Relaxed structures: R-3m PdCoO2(01-12) on F-43m BN(110)

3 cells of PdCoO2(01-12) on 6 of BN(110), with [01-1-1] along [1-1-1]; the film is strained by +4.7% and +2.0% in the plane and −2.6% along its normal. The learned potential PET-MAD placed the film on the substrate, for up to three pairs of terminations. DFT then relaxed up to 6 Å on each side of the interface, with the rest of the substrate held and the rest of the film rigid, and the same atoms of each slab alone.

The strained slab of R-3m PdCoO2(01-12) alone (15 Co, 30 O and 15 Pd atoms), relaxed in r2SCAN+rVV10:
60
Lattice="5.1061 3.6106 0 -5.1061 7.2211 0 0 0 23.04" pbc="T T F"
O 2.511 3.709 6.517
O 0.809 6.116 6.517
O -0.893 8.524 6.517
Co 2.496 1.893 6.986
Co 0.794 4.3 6.986
Pd 4.074 4.814 7.024
Co -0.908 6.707 6.986
Pd 2.372 7.221 7.024
Pd 0.67 9.628 7.024
O 0.634 2.382 7.366
O -1.068 4.789 7.366
O -2.77 7.196 7.366
O 2.759 2.079 8.786
O 1.057 4.486 8.787
O -0.645 6.893 8.786
Co 0.964 2.615 9.218
Co -0.739 5.022 9.217
Co -2.441 7.429 9.218
Pd 4.367 3.215 9.259
Pd 2.665 5.623 9.259
Pd 0.963 8.029 9.259
O 0.873 0.746 9.691
O -0.828 3.153 9.691
O -2.531 5.56 9.691
O 1.327 2.871 11.054
O -0.375 5.278 11.054
O -2.077 7.685 11.054
Co 1.239 1.004 11.518
Co -0.463 3.411 11.518
Pd 2.941 4.009 11.518
Co -2.165 5.818 11.518
Pd 1.239 6.416 11.518
Pd -0.463 8.823 11.518
O -0.548 1.545 11.987
O -2.25 3.952 11.987
O -3.952 6.359 11.987
O 1.605 1.263 13.344
O -0.097 3.67 13.344
O -1.799 6.077 13.344
Co -0.184 1.804 13.82
Pd 3.219 2.405 13.779
Co -1.886 4.211 13.82
Pd 1.517 4.812 13.779
Co -3.588 6.618 13.82
Pd -0.185 7.219 13.779
O 4.835 3.547 14.256
O 3.133 5.954 14.256
O 1.431 8.361 14.256
O 0.146 2.036 15.692
O -1.556 4.443 15.692
O -3.258 6.851 15.692
Pd 1.814 3.219 16.01
Pd 0.112 5.626 16.01
Pd -1.59 8.034 16.01
Co -0.016 0.118 16.055
Co -1.718 2.525 16.055
Co -3.42 4.932 16.055
O 3.374 4.319 16.516
O 1.672 6.727 16.516
O -0.03 9.134 16.516
